Relaxed structures from a DFT study of Cu substituting for Al at the Σ3 (112)[1-10] symmetric tilt grain boundary in L12 Al3Sc

They can include metastable forms and reference structures, such as a clean host or a free molecule. Learned potentials proposed many of the starting structures, and made any amorphous part.

A periodic cell (Al179CuSc60), relaxed in r2SCAN with the first 40 atoms held:
240
Lattice="11.5587 7.0782 0 -11.5587 7.0782 0 0 0 25.6101" pbc="T T T"
Sc 0 2.244 0.125
Sc 0 9.322 0.125
Al -7.167 4.613 0.354
Al -4.392 4.613 0.354
Al 4.392 4.613 0.354
Al 7.167 4.613 0.354
Al -1.486 4.699 0.416
Al 1.485 4.699 0.416
Al -1.486 11.777 0.416
Al 1.485 11.777 0.416
Sc -2.957 2.21 0.86
Sc 2.957 2.21 0.86
Al -5.78 9.195 0.866
Al 5.779 9.195 0.866
Sc -2.957 9.288 0.86
Sc 2.957 9.288 0.86
Al -10.169 7.025 1.826
Al -1.39 7.025 1.826
Al 1.39 7.025 1.826
Al 10.169 7.025 1.826
Al -7.186 6.944 1.862
Al -4.374 6.944 1.862
Al 4.373 6.943 1.862
Al 7.185 6.943 1.862
Al -5.78 4.835 23.697
Sc -2.883 4.805 23.654
Sc 2.883 4.805 23.654
Al 5.779 4.835 23.697
Sc -2.883 11.883 23.654
Sc 2.883 11.883 23.654
Al 0 4.733 23.753
Al 0 11.811 23.753
Al -9.997 7.127 24.718
Al -1.562 7.127 24.718
Al 1.562 7.127 24.718
Al 9.997 7.127 24.718
Al -7.208 7.172 24.718
Al -4.351 7.172 24.718
Al 4.351 7.172 24.718
Al 7.208 7.172 24.718
Al -2.9 4.572 2.747
Al 2.901 4.568 2.746
Al -2.899 11.649 2.743
Al 2.903 11.649 2.745
Sc -5.779 4.562 2.779
Sc 0 4.615 2.779
Sc 5.779 4.56 2.779
Sc 0.004 11.692 2.776
Al -1.424 2.219 3.41
Al 1.422 2.22 3.411
Al -1.422 9.296 3.408
Al 1.424 9.297 3.411
Al -7.224 9.277 3.472
Al -4.335 9.277 3.472
Al 4.337 9.277 3.471
Al 7.224 9.279 3.473
Al 0.002 14.06 4.35
Sc -8.673 6.965 4.356
Al -5.779 6.96 4.357
Sc -2.883 6.967 4.363
Al 0.001 6.979 4.352
Sc 2.884 6.962 4.358
Al 5.779 6.961 4.352
Sc 8.677 6.964 4.358
Al -7.224 4.612 5.231
Al -4.332 4.612 5.232
Al -1.444 4.62 5.228
Al 1.445 4.617 5.224
Al 4.335 4.607 5.233
Al 7.226 4.609 5.226
Al -1.437 11.697 5.213
Al 1.448 11.697 5.222
Al -2.883 2.253 5.987
Sc -0.002 2.253 5.979
Al 2.883 2.253 5.99
Sc -5.778 9.315 6.002
Al -2.88 9.327 5.987
Sc -0.001 9.332 5.974
Al 2.881 9.332 5.986
Sc 5.778 9.313 6
Al 7.233 6.947 6.857
Al -10.116 6.967 6.872
Al -7.229 6.954 6.865
Al -4.327 6.956 6.869
Al -1.437 6.962 6.876
Al 1.438 6.961 6.871
Al 4.325 6.95 6.856
Al 10.121 6.963 6.869
Sc -2.869 11.675 7.72
Al -5.78 4.595 7.759
Sc -2.895 4.606 7.775
Al 0 4.612 7.756
Sc 2.898 4.608 7.767
Al 5.8 4.583 7.799
Al 0.004 11.693 7.751
Sc 2.894 11.688 7.766
Al -1.436 2.235 8.483
Al 1.435 2.245 8.484
Al -7.229 9.296 8.467
Al -4.328 9.33 8.488
Al -1.43 9.319 8.482
Al 1.433 9.32 8.476
Al 4.324 9.306 8.468
Al 7.226 9.292 8.469
Sc -5.777 6.964 9.347
Sc 5.756 6.98 9.312
Al 8.623 6.892 9.39
Al -8.654 6.959 9.389
Al -2.903 6.961 9.397
Sc 0 6.979 9.41
Al 2.9 6.951 9.385
Sc -0.009 14.059 9.408
Cu 7.179 4.62 10.155
Al -1.5 4.684 10.384
Al 1.514 4.7 10.379
Al -1.57 11.794 10.371
Al 1.489 11.778 10.363
Al -7.197 4.665 10.491
Al -4.358 4.656 10.503
Al 4.454 4.672 10.467
Sc -2.897 2.23 10.843
Sc 2.901 2.289 10.85
Sc 2.881 9.352 10.848
Al 0.001 2.345 10.945
Al 5.778 9.303 10.899
Al -5.741 9.41 10.876
Sc -2.883 9.37 10.861
Al -0.008 9.439 10.941
Al 7.182 6.748 11.823
Al -9.999 7.033 11.908
Al -7.202 7.004 11.914
Al -4.351 6.991 11.915
Al -1.56 7.029 11.914
Al 1.555 7.034 11.916
Al 4.346 6.981 11.91
Al 9.981 7.018 11.924
Sc 0.003 4.829 12.927
Sc -0.007 11.906 12.905
Al 7.164 9.511 13.147
Al -1.489 2.368 13.212
Al 1.488 2.376 13.217
Al -7.158 9.546 13.159
Al -4.387 9.529 13.176
Al -1.481 9.451 13.225
Al 1.485 9.457 13.22
Al 4.391 9.541 13.156
Sc -2.959 4.86 13.661
Sc 2.957 4.864 13.668
Al 5.785 4.945 13.676
Al -5.778 4.958 13.653
Sc -2.944 11.927 13.709
Sc 2.955 11.947 13.664
Al -10.171 7.129 14.626
Al -1.389 7.127 14.632
Al 1.388 7.13 14.631
Al 10.173 7.127 14.633
Al 7.189 7.201 14.637
Al -7.182 7.211 14.662
Al -4.371 7.208 14.666
Al 4.378 7.208 14.659
Al -2.901 2.502 15.543
Al 2.9 2.505 15.549
Al 2.903 9.584 15.547
Sc -0.002 2.462 15.579
Sc 0.001 9.541 15.586
Sc -5.78 9.592 15.589
Al -2.899 9.576 15.561
Sc 5.784 9.589 15.575
Al -1.424 4.855 16.215
Al 1.422 4.857 16.214
Al -1.421 11.931 16.23
Al 1.426 11.936 16.216
Al -7.219 4.876 16.273
Al -4.335 4.873 16.274
Al 4.334 4.876 16.28
Al 7.22 4.876 16.282
Al 0.001 0.096 17.156
Sc -8.673 7.19 17.161
Al -5.778 7.193 17.161
Sc -2.884 7.187 17.164
Al 0 7.172 17.156
Sc 2.884 7.191 17.161
Al 5.782 7.192 17.154
Sc 8.674 7.189 17.157
Al -1.446 2.457 18.025
Al 1.443 2.456 18.027
Al -7.228 9.545 18.034
Al -4.333 9.544 18.037
Al -1.443 9.533 18.032
Al 1.446 9.534 18.029
Al 4.335 9.545 18.029
Al 7.226 9.544 18.029
Sc -5.778 4.841 18.804
Al -2.881 4.823 18.792
Sc 0 4.821 18.782
Al 2.881 4.826 18.793
Sc 5.778 4.841 18.806
Al -2.88 11.902 18.796
Sc 0.003 11.899 18.784
Al 2.883 11.904 18.791
Al -10.119 7.19 19.674
Al -7.231 7.203 19.666
Al -4.327 7.204 19.666
Al -1.439 7.191 19.676
Al 1.439 7.19 19.674
Al 4.328 7.204 19.663
Al 7.232 7.204 19.663
Al 10.12 7.192 19.673
Sc -2.894 2.47 20.568
Al -0.001 2.46 20.553
Sc 2.892 2.47 20.57
Sc -2.894 9.548 20.573
Al 0 9.539 20.555
Sc 2.894 9.549 20.569
Al -5.78 9.567 20.559
Al 5.78 9.567 20.556
Al -1.432 4.834 21.284
Al 1.431 4.836 21.284
Al -7.228 4.86 21.278
Al -4.329 4.859 21.276
Al 4.329 4.861 21.278
Al 7.23 4.86 21.276
Al -1.432 11.913 21.285
Al 1.432 11.914 21.284
Sc -5.779 7.208 22.142
Sc 5.78 7.209 22.141
Sc 0 0.098 22.211
Al -8.656 7.204 22.191
Al -2.903 7.203 22.19
Sc 0 7.176 22.212
Al 2.903 7.204 22.19
Al 8.656 7.204 22.189
Al -1.494 2.384 23.178
Al 1.492 2.384 23.179
Al -1.494 9.462 23.18
Al 1.493 9.461 23.179
Al -7.201 9.494 23.29
Al -4.36 9.496 23.289
Al 4.359 9.494 23.29
Al 7.199 9.496 23.287

A periodic cell (Al179CuSc60), relaxed in r2SCAN with the first 40 atoms held:
240
Lattice="11.5587 7.0782 0 -11.5587 7.0782 0 0 0 25.6101" pbc="T T T"
Sc 0 2.244 0.125
Sc 0 9.322 0.125
Al -7.167 4.613 0.354
Al -4.392 4.613 0.354
Al 4.392 4.613 0.354
Al 7.167 4.613 0.354
Al -1.486 4.699 0.416
Al 1.485 4.699 0.416
Al -1.486 11.777 0.416
Al 1.485 11.777 0.416
Sc -2.957 2.21 0.86
Sc 2.957 2.21 0.86
Al -5.78 9.195 0.866
Al 5.779 9.195 0.866
Sc -2.957 9.288 0.86
Sc 2.957 9.288 0.86
Al -10.169 7.025 1.826
Al -1.39 7.025 1.826
Al 1.39 7.025 1.826
Al 10.169 7.025 1.826
Al -7.186 6.944 1.862
Al -4.374 6.944 1.862
Al 4.373 6.943 1.862
Al 7.185 6.943 1.862
Al -5.78 4.835 23.697
Sc -2.883 4.805 23.654
Sc 2.883 4.805 23.654
Al 5.779 4.835 23.697
Sc -2.883 11.883 23.654
Sc 2.883 11.883 23.654
Al 0 4.733 23.753
Al 0 11.811 23.753
Al -9.997 7.127 24.718
Al -1.562 7.127 24.718
Al 1.562 7.127 24.718
Al 9.997 7.127 24.718
Al -7.208 7.172 24.718
Al -4.351 7.172 24.718
Al 4.351 7.172 24.718
Al 7.208 7.172 24.718
Al -2.899 4.571 2.747
Al 2.902 4.571 2.746
Al -2.899 11.649 2.747
Al 2.902 11.65 2.747
Sc -5.778 4.563 2.78
Sc 0.001 4.616 2.78
Sc 5.78 4.562 2.779
Sc 0.001 11.694 2.781
Al -1.422 2.219 3.413
Al 1.424 2.221 3.414
Al -1.423 9.297 3.412
Al 1.424 9.299 3.412
Al -7.222 9.278 3.475
Al -4.335 9.279 3.476
Al 4.336 9.279 3.473
Al 7.225 9.279 3.474
Sc -8.673 6.965 4.363
Al -5.779 6.961 4.36
Sc -2.883 6.965 4.362
Al 0.001 6.982 4.353
Sc 2.885 6.965 4.358
Al 5.78 6.96 4.357
Sc 8.677 6.965 4.361
Al 0.002 14.06 4.356
Al -7.223 4.611 5.234
Al -4.33 4.61 5.232
Al -1.442 4.62 5.227
Al 1.448 4.62 5.225
Al 4.335 4.61 5.232
Al 7.228 4.609 5.231
Al -1.442 11.7 5.229
Al 1.447 11.699 5.228
Al -2.877 2.251 5.993
Sc 0.003 2.256 5.983
Al 2.884 2.253 5.997
Sc -5.779 9.313 6.007
Al -2.881 9.329 5.993
Sc 0 9.334 5.979
Al 2.884 9.333 5.99
Sc 5.783 9.314 6.002
Al -10.117 6.966 6.879
Al -7.23 6.953 6.871
Al -4.326 6.952 6.868
Al -1.438 6.966 6.873
Al 1.442 6.965 6.871
Al 4.328 6.953 6.862
Al 7.235 6.953 6.863
Al 10.124 6.967 6.877
Al -5.777 4.591 7.759
Sc -2.889 4.607 7.771
Al 0.004 4.617 7.752
Sc 2.896 4.609 7.769
Al 5.781 4.589 7.757
Sc -2.892 11.686 7.771
Al 0.002 11.697 7.755
Sc 2.896 11.689 7.775
Al -1.421 2.244 8.491
Al 1.435 2.248 8.497
Al -7.228 9.3 8.488
Al -4.332 9.297 8.483
Al -1.431 9.32 8.483
Al 1.434 9.323 8.48
Al 4.332 9.298 8.472
Al 7.233 9.297 8.477
Sc -5.78 6.95 9.35
Sc 5.782 6.949 9.336
Al -8.653 6.957 9.405
Al -2.902 6.951 9.393
Sc 0.001 6.981 9.405
Al 2.904 6.955 9.386
Al 8.66 6.953 9.391
Sc 0.005 14.063 9.421
Al -1.483 4.689 10.378
Al 1.499 4.699 10.383
Al -1.491 11.774 10.38
Al 1.502 11.783 10.392
Al -7.195 4.668 10.507
Al -4.354 4.662 10.492
Al 4.363 4.668 10.495
Al 7.201 4.66 10.486
Sc 2.884 9.356 10.849
Sc -2.878 2.273 10.854
Sc 2.886 2.283 10.876
Al -5.788 9.323 10.918
Al 5.781 9.319 10.893
Sc -2.882 9.351 10.855
Al 0.002 9.423 10.948
Al 0.018 2.341 10.991
Al -7.207 6.999 11.939
Al -4.351 6.984 11.921
Al -1.556 7.023 11.916
Al 1.555 7.035 11.91
Al 4.354 6.996 11.909
Al 7.208 6.982 11.917
Al 10 7.029 11.919
Al -10.005 7.051 11.939
Sc 0.009 4.822 12.94
Sc 0.001 11.91 12.935
Al -1.492 2.37 13.231
Al -1.476 9.45 13.221
Al -4.388 9.535 13.168
Al 1.485 9.454 13.223
Al 4.393 9.549 13.159
Al 7.162 9.544 13.16
Al -7.19 9.551 13.22
Al 1.554 2.391 13.312
Sc 2.963 4.902 13.606
Sc -2.959 4.864 13.667
Al 5.783 4.948 13.675
Al -5.787 4.972 13.671
Sc -2.955 11.94 13.666
Sc 2.953 11.95 13.667
Al -1.392 7.127 14.629
Al 1.384 7.116 14.633
Al 10.173 7.122 14.632
Al -10.157 7.153 14.653
Al -4.381 7.209 14.667
Al 4.381 7.202 14.661
Al 7.187 7.21 14.664
Al -7.221 7.257 14.685
Al 2.899 9.577 15.55
Sc -0.035 2.443 15.586
Al -2.914 2.503 15.553
Cu 2.916 2.513 15.558
Sc 0.003 9.532 15.586
Sc -5.746 9.585 15.587
Al -2.89 9.579 15.552
Sc 5.774 9.59 15.583
Al 1.469 4.78 16.173
Al 4.292 4.807 16.246
Al -1.411 4.851 16.207
Al -1.423 11.928 16.216
Al 1.419 11.935 16.212
Al -7.224 4.88 16.272
Al -4.336 4.872 16.275
Al 7.217 4.872 16.272
Al 0.007 7.153 17.145
Al 5.771 7.176 17.149
Al 0 0.093 17.159
Sc -8.682 7.178 17.159
Al -5.786 7.196 17.157
Sc -2.884 7.183 17.157
Sc 2.883 7.17 17.153
Sc 8.672 7.185 17.159
Al -1.447 2.452 18.026
Al 1.478 2.462 17.966
Al -7.265 9.548 17.968
Al -4.334 9.54 18.033
Al -1.442 9.526 18.027
Al 1.444 9.523 18.027
Al 4.33 9.536 18.031
Al 7.22 9.538 18.033
Sc -5.782 4.839 18.802
Al -2.88 4.819 18.79
Sc 0.009 4.81 18.767
Al 2.881 4.824 18.796
Sc 5.77 4.831 18.791
Al -2.884 11.897 18.791
Sc 0.001 11.893 18.781
Al 2.88 11.897 18.789
Al -10.121 7.191 19.665
Al -7.234 7.205 19.654
Al -4.326 7.198 19.661
Al -1.436 7.183 19.67
Al 1.438 7.181 19.667
Al 4.325 7.196 19.659
Al 7.227 7.197 19.662
Al 10.115 7.184 19.672
Al 0.004 2.456 20.536
Al -5.787 9.56 20.537
Sc -2.895 2.466 20.566
Sc 2.891 2.469 20.557
Sc -2.895 9.544 20.567
Al -0.002 9.534 20.552
Sc 2.891 9.544 20.566
Al 5.778 9.563 20.555
Al -1.43 4.83 21.28
Al 1.43 4.831 21.28
Al -7.23 4.859 21.275
Al -4.329 4.857 21.274
Al 4.33 4.854 21.275
Al 7.226 4.855 21.273
Al -1.434 11.91 21.282
Al 1.431 11.913 21.282
Sc -5.78 7.207 22.136
Sc 5.779 7.205 22.14
Sc -0.001 0.097 22.207
Al -8.657 7.203 22.185
Al -2.903 7.201 22.186
Sc 0 7.173 22.21
Al 2.902 7.2 22.186
Al 8.655 7.201 22.186
Al -1.492 2.383 23.173
Al 1.491 2.384 23.172
Al -1.496 9.46 23.177
Al 1.492 9.46 23.176
Al -7.202 9.494 23.277
Al -4.362 9.495 23.28
Al 4.357 9.493 23.284
Al 7.2 9.494 23.284

A periodic cell (Al179CuSc60), relaxed in r2SCAN with the first 40 atoms held:
240
Lattice="11.5587 7.0782 0 -11.5587 7.0782 0 0 0 25.6101" pbc="T T T"
Sc 0 2.244 0.125
Sc 0 9.322 0.125
Al -7.167 4.613 0.354
Al -4.392 4.613 0.354
Al 4.392 4.613 0.354
Al 7.167 4.613 0.354
Al -1.486 4.699 0.416
Al 1.485 4.699 0.416
Al -1.486 11.777 0.416
Al 1.485 11.777 0.416
Sc -2.957 2.21 0.86
Sc 2.957 2.21 0.86
Al -5.78 9.195 0.866
Al 5.779 9.195 0.866
Sc -2.957 9.288 0.86
Sc 2.957 9.288 0.86
Al -10.169 7.025 1.826
Al -1.39 7.025 1.826
Al 1.39 7.025 1.826
Al 10.169 7.025 1.826
Al -7.186 6.944 1.862
Al -4.374 6.944 1.862
Al 4.373 6.943 1.862
Al 7.185 6.943 1.862
Al -5.78 4.835 23.697
Sc -2.883 4.805 23.654
Sc 2.883 4.805 23.654
Al 5.779 4.835 23.697
Sc -2.883 11.883 23.654
Sc 2.883 11.883 23.654
Al 0 4.733 23.753
Al 0 11.811 23.753
Al -9.997 7.127 24.718
Al -1.562 7.127 24.718
Al 1.562 7.127 24.718
Al 9.997 7.127 24.718
Al -7.208 7.172 24.718
Al -4.351 7.172 24.718
Al 4.351 7.172 24.718
Al 7.208 7.172 24.718
Al -2.9 4.569 2.746
Al 2.902 4.569 2.746
Al -2.9 11.648 2.746
Al 2.901 11.648 2.746
Sc -5.779 4.561 2.779
Sc 0.001 4.614 2.78
Sc 5.779 4.562 2.779
Sc 0 11.693 2.78
Al -1.424 2.217 3.412
Al 1.423 2.219 3.413
Al -1.424 9.296 3.411
Al 1.423 9.297 3.412
Al -7.223 9.277 3.473
Al -4.335 9.278 3.474
Al 4.336 9.277 3.473
Al 7.224 9.277 3.474
Sc -8.675 6.962 4.359
Al -5.78 6.958 4.357
Sc -2.883 6.963 4.36
Al 0.001 6.979 4.353
Sc 2.884 6.962 4.359
Al 5.779 6.959 4.358
Sc 8.675 6.963 4.361
Al 0 14.058 4.353
Al -7.225 4.607 5.231
Al -4.331 4.607 5.23
Al -1.444 4.618 5.225
Al 1.445 4.617 5.225
Al 4.333 4.607 5.232
Al 7.227 4.607 5.23
Al -1.444 11.696 5.226
Al 1.445 11.695 5.224
Al -2.882 2.248 5.991
Sc -0.001 2.252 5.979
Al 2.881 2.25 5.99
Sc -5.78 9.31 6.002
Al -2.881 9.327 5.99
Sc 0 9.331 5.979
Al 2.882 9.328 5.991
Sc 5.779 9.31 6.003
Al -7.232 6.949 6.863
Al -4.327 6.949 6.863
Al 4.327 6.948 6.865
Al 7.231 6.949 6.865
Al -10.12 6.961 6.872
Al -1.439 6.962 6.872
Al 1.44 6.961 6.872
Al 10.12 6.962 6.873
Al -5.779 4.585 7.756
Sc -2.893 4.603 7.768
Al 0 4.613 7.751
Sc 2.893 4.604 7.769
Al 5.779 4.585 7.758
Sc -2.893 11.682 7.768
Al 0.001 11.691 7.751
Sc 2.895 11.682 7.769
Al -1.432 2.237 8.484
Al 1.431 2.239 8.484
Al -7.23 9.293 8.475
Al -4.331 9.292 8.475
Al -1.431 9.316 8.481
Al 1.433 9.317 8.484
Al 4.33 9.292 8.478
Al 7.227 9.291 8.479
Sc -5.781 6.943 9.341
Sc 5.777 6.941 9.346
Al -8.656 6.948 9.391
Al -2.904 6.947 9.39
Al 2.902 6.948 9.392
Al 8.655 6.948 9.391
Sc -0.001 6.976 9.407
Sc 0 14.053 9.41
Al -1.493 4.689 10.374
Al 1.496 4.692 10.383
Al -1.493 11.768 10.376
Al 1.496 11.769 10.379
Al -7.198 4.656 10.492
Al -4.36 4.657 10.488
Al 4.356 4.658 10.492
Al 7.2 4.656 10.487
Sc -2.884 2.269 10.855
Sc 2.883 2.271 10.855
Al -5.781 9.315 10.896
Sc -2.885 9.349 10.851
Sc 2.883 9.346 10.857
Al 5.776 9.31 10.905
Al 0 2.338 10.956
Al -0.002 9.417 10.951
Al -10.001 7.028 11.919
Al -7.208 6.983 11.92
Al -4.355 6.98 11.918
Al -1.563 7.026 11.916
Al 1.555 7.027 11.919
Al 4.351 6.972 11.937
Al 7.205 6.971 11.923
Al 9.997 7.024 11.92
Sc -0.004 4.826 12.928
Sc -0.002 11.907 12.931
Al -1.484 2.371 13.227
Al 1.496 2.371 13.232
Al -7.166 9.55 13.166
Al -4.395 9.543 13.162
Al -1.488 9.455 13.223
Al 1.478 9.451 13.226
Al 4.386 9.505 13.18
Al 7.164 9.537 13.167
Sc 2.939 4.863 13.63
Sc -2.958 4.864 13.666
Al -5.779 4.951 13.668
Sc -2.968 11.947 13.68
Sc 2.958 11.938 13.662
Al 5.753 4.941 13.765
Al -10.169 7.131 14.632
Al -1.392 7.131 14.63
Al 1.391 7.123 14.638
Al 10.168 7.128 14.636
Al 4.359 7.144 14.716
Al -7.186 7.218 14.663
Al -4.373 7.21 14.666
Al 7.183 7.216 14.665
Al -2.901 2.506 15.553
Sc 0.012 2.467 15.586
Al 2.938 2.585 15.575
Sc -0.006 9.541 15.587
Sc -5.771 9.585 15.582
Al -2.908 9.589 15.555
Al 2.897 9.581 15.553
Sc 5.775 9.575 15.592
Al -1.406 4.858 16.211
Al 1.488 4.862 16.224
Al -1.439 11.934 16.221
Al 1.418 11.94 16.212
Al -7.222 4.876 16.272
Al -4.334 4.869 16.275
Cu 4.315 4.868 16.313
Al 7.157 4.883 16.282
Al 5.744 7.13 17.137
Al -0.002 0.096 17.152
Sc -8.674 7.203 17.154
Al -5.779 7.195 17.156
Sc -2.884 7.189 17.16
Al 0 7.17 17.154
Sc 2.868 7.212 17.174
Sc 8.662 7.187 17.158
Al -1.446 2.458 18.024
Al 1.438 2.451 18.032
Al -4.337 9.548 18.032
Al -1.447 9.534 18.029
Al 1.438 9.54 18.032
Al 4.33 9.541 18.035
Al 7.218 9.535 18.033
Al -7.223 9.583 18.009
Al 2.913 4.82 18.73
Sc -5.78 4.839 18.801
Al -2.881 4.82 18.788
Sc 0.009 4.82 18.777
Sc 5.791 4.834 18.827
Al -2.885 11.901 18.791
Sc -0.003 11.9 18.781
Al 2.88 11.909 18.789
Al -10.119 7.19 19.671
Al -7.231 7.211 19.656
Al -4.326 7.202 19.663
Al -1.438 7.188 19.672
Al 1.44 7.187 19.673
Al 4.327 7.196 19.659
Al 7.226 7.2 19.662
Al 10.119 7.192 19.671
Sc -2.896 2.468 20.569
Al 0 2.462 20.551
Sc 2.893 2.472 20.561
Sc -2.896 9.548 20.57
Al -0.002 9.538 20.554
Sc 2.892 9.547 20.568
Al -5.78 9.567 20.555
Al 5.777 9.567 20.559
Al -1.43 4.832 21.282
Al 1.438 4.836 21.274
Al -7.23 4.863 21.275
Al -4.329 4.86 21.274
Al 4.327 4.86 21.274
Al 7.232 4.859 21.28
Al -1.432 11.912 21.284
Al 1.43 11.915 21.283
Sc -5.778 7.209 22.138
Sc 5.779 7.207 22.14
Sc 0 0.098 22.211
Al -8.657 7.204 22.187
Al -2.902 7.202 22.189
Sc 0.001 7.174 22.21
Al 2.903 7.204 22.19
Al 8.655 7.203 22.189
Al -1.495 2.383 23.177
Al 1.493 2.384 23.175
Al -1.494 9.461 23.178
Al 1.493 9.461 23.179
Al -7.203 9.494 23.282
Al -4.36 9.495 23.286
Al 4.358 9.494 23.288
Al 7.198 9.496 23.288
